Relaxed structures: Fm-3m NaCl(100) on R-3m Al4C3(0001)

3 cells of NaCl(100) on 5 of Al4C3(0001), with [001] along [10-10]; the film is strained by +3.9% and +0.0% in the plane and −0.5% along its normal. The learned potential PET-MAD placed the film on the substrate, for up to three pairs of terminations. DFT then relaxed up to 6 Å on each side of the interface, with the rest of the substrate held and the rest of the film rigid, and the same atoms of each slab alone.

The interface (60 Al, 45 C, 21 Cl and 21 Na atoms), relaxed in r2SCAN+rVV10:
147
Lattice="0 5.7685 0 -8.3261 -2.8842 0 0 0 56" pbc="T T F"
Al -4.997 -0.966 6.766
Al -6.662 1.918 6.766
Al -3.332 1.918 6.766
Al -0.002 1.918 6.766
Al -1.667 4.802 6.766
C -6.663 -0.005 7.003
C -3.332 -0.005 7.003
C -4.997 2.879 7.003
C -1.667 2.879 7.003
C -0.002 5.763 7.003
Al -6.659 -0.004 8.944
Al -3.329 -0.004 8.944
Al -8.324 2.881 8.944
Al -4.994 2.881 8.944
Al -1.663 2.881 8.944
C -4.996 -0.965 9.951
C -6.661 1.92 9.951
C -3.33 1.919 9.951
C 0 1.919 9.951
C -1.665 4.804 9.951
Al -6.66 -1.928 10.933
Al -8.325 0.957 10.933
Al -4.994 0.957 10.933
Al -1.664 0.957 10.933
Al -3.329 3.841 10.933
C -6.661 -1.923 12.842
C -4.996 0.961 12.842
C -1.665 0.961 12.842
C -3.33 3.846 12.842
C 0 3.846 12.842
Al -4.996 -0.961 13.179
Al -6.661 1.923 13.179
Al -3.33 1.923 13.179
Al 0 1.923 13.179
Al -1.665 4.807 13.179
Al -6.661 -1.923 14.998
Al -4.996 0.961 14.998
Al -1.665 0.961 14.998
Al -3.33 3.846 14.998
Al 0 3.846 14.998
C -4.996 -0.961 15.335
C -6.661 1.923 15.335
C -3.33 1.923 15.335
C 0 1.923 15.335
C -1.665 4.807 15.335
Al -4.996 -0.961 17.247
Al -6.661 1.923 17.247
Al -3.33 1.923 17.247
Al 0 1.923 17.247
Al -1.665 4.807 17.247
C -6.661 -1.923 18.238
C -4.996 0.961 18.238
C -1.665 0.961 18.238
C -3.33 3.846 18.238
C 0 3.846 18.238
Al -6.661 0 19.229
Al -3.33 0 19.229
Al 0 0 19.229
Al -4.996 2.884 19.229
Al -1.665 2.884 19.229
C -6.661 0 21.141
C -3.33 0 21.141
C 0 0 21.141
C -4.996 2.884 21.141
C -1.665 2.884 21.141
Al -6.661 -1.923 21.479
Al -4.996 0.961 21.479
Al -1.665 0.961 21.479
Al -3.33 3.846 21.479
Al 0 3.846 21.479
Al -6.661 0 23.297
Al -3.33 0 23.297
Al 0 0 23.297
Al -4.996 2.884 23.297
Al -1.665 2.884 23.297
C -6.661 -1.923 23.634
C -4.996 0.961 23.634
C -1.665 0.961 23.634
C -3.33 3.846 23.634
C 0 3.846 23.634
Al -6.641 -1.911 25.545
Al -1.686 0.972 25.545
Al -0.001 3.873 25.54
Al -4.983 0.941 25.55
Al -3.342 3.824 25.55
C -6.645 0.002 26.531
C -0.001 0.003 26.516
C -1.682 2.886 26.532
C -3.342 0.005 26.556
C -4.984 2.889 26.556
Al -6.632 1.929 27.51
Al -0.001 1.933 27.467
Al -1.696 4.813 27.513
Al -4.971 -0.968 27.598
Al -3.354 1.916 27.599
C -6.664 1.924 29.436
C 0 1.914 29.378
C -1.663 4.809 29.439
Al 0 0.004 29.546
C -4.998 -0.945 29.565
Al -6.694 0.007 29.635
C -3.329 1.939 29.568
Al -1.632 2.891 29.64
Al -3.302 0 29.847
Al -5.027 2.884 29.841
Cl -2.84 -0.181 32.643
Na -2.802 2.643 32.649
Cl -5.522 2.705 32.649
Na -5.561 -0.24 32.653
Na -0.019 5.552 32.736
Cl -0.02 2.729 32.778
Cl -5.563 -0.174 35.447
Na -2.802 -0.175 35.438
Na -5.562 2.71 35.439
Cl -2.801 2.71 35.447
Na -0.019 2.717 35.472
Cl -0.019 5.603 35.468
Na -5.57 -0.171 38.221
Cl -2.795 -0.171 38.221
Cl -5.57 2.713 38.221
Na -2.795 2.713 38.221
Cl -0.019 2.713 38.221
Na -0.019 5.598 38.221
Cl -5.57 -0.171 40.982
Na -2.795 -0.171 40.982
Na -5.57 2.713 40.982
Cl -2.795 2.713 40.982
Na -0.019 2.713 40.982
Cl -0.019 5.598 40.982
Na -5.57 -0.171 43.743
Cl -2.795 -0.171 43.743
Cl -5.57 2.713 43.743
Na -2.795 2.713 43.743
Cl -0.019 2.713 43.743
Na -0.019 5.598 43.743
Cl -5.566 -0.172 46.493
Na -2.782 -0.163 46.524
Na -5.557 2.721 46.524
Cl -2.791 2.712 46.493
Na -0.007 2.721 46.524
Cl -0.016 5.596 46.493
Na -5.565 -0.169 49.214
Na -2.79 2.716 49.214
Na -0.015 5.6 49.214
Cl -2.791 -0.171 49.317
Cl -5.566 2.713 49.317
Cl -0.015 2.713 49.317

The strained slab of Fm-3m NaCl(100) alone (21 Cl and 21 Na atoms), relaxed in r2SCAN+rVV10:
42
Lattice="0 5.7685 0 -8.3261 -2.8842 0 0 0 30.24" pbc="T T F"
Cl -2.79 -0.167 6.786
Cl -5.571 2.72 6.785
Cl -0.018 2.718 6.786
Na -5.567 -0.166 6.892
Na -2.797 2.724 6.89
Na -0.02 5.606 6.888
Cl -5.569 -0.163 9.605
Na -2.789 -0.158 9.566
Na -5.568 2.717 9.568
Cl -2.794 2.716 9.605
Na -0.019 2.721 9.572
Cl -0.017 5.602 9.606
Na -5.574 -0.164 12.36
Cl -2.799 -0.164 12.36
Cl -5.574 2.72 12.36
Na -2.799 2.72 12.36
Cl -0.023 2.72 12.36
Na -0.023 5.604 12.36
Cl -5.574 -0.164 15.12
Na -2.799 -0.164 15.12
Na -5.574 2.72 15.12
Cl -2.799 2.72 15.12
Na -0.023 2.72 15.12
Cl -0.023 5.604 15.12
Na -5.574 -0.164 17.881
Cl -2.799 -0.164 17.881
Cl -5.574 2.72 17.881
Na -2.799 2.72 17.881
Cl -0.023 2.72 17.881
Na -0.023 5.604 17.881
Cl -5.571 -0.166 20.632
Cl -2.795 2.718 20.632
Cl -0.02 5.603 20.632
Na -2.786 -0.157 20.662
Na -5.561 2.727 20.662
Na -0.011 2.727 20.662
Na -5.569 -0.162 23.353
Na -2.794 2.722 23.353
Na -0.019 5.606 23.353
Cl -2.795 -0.165 23.455
Cl -5.57 2.719 23.455
Cl -0.019 2.719 23.455
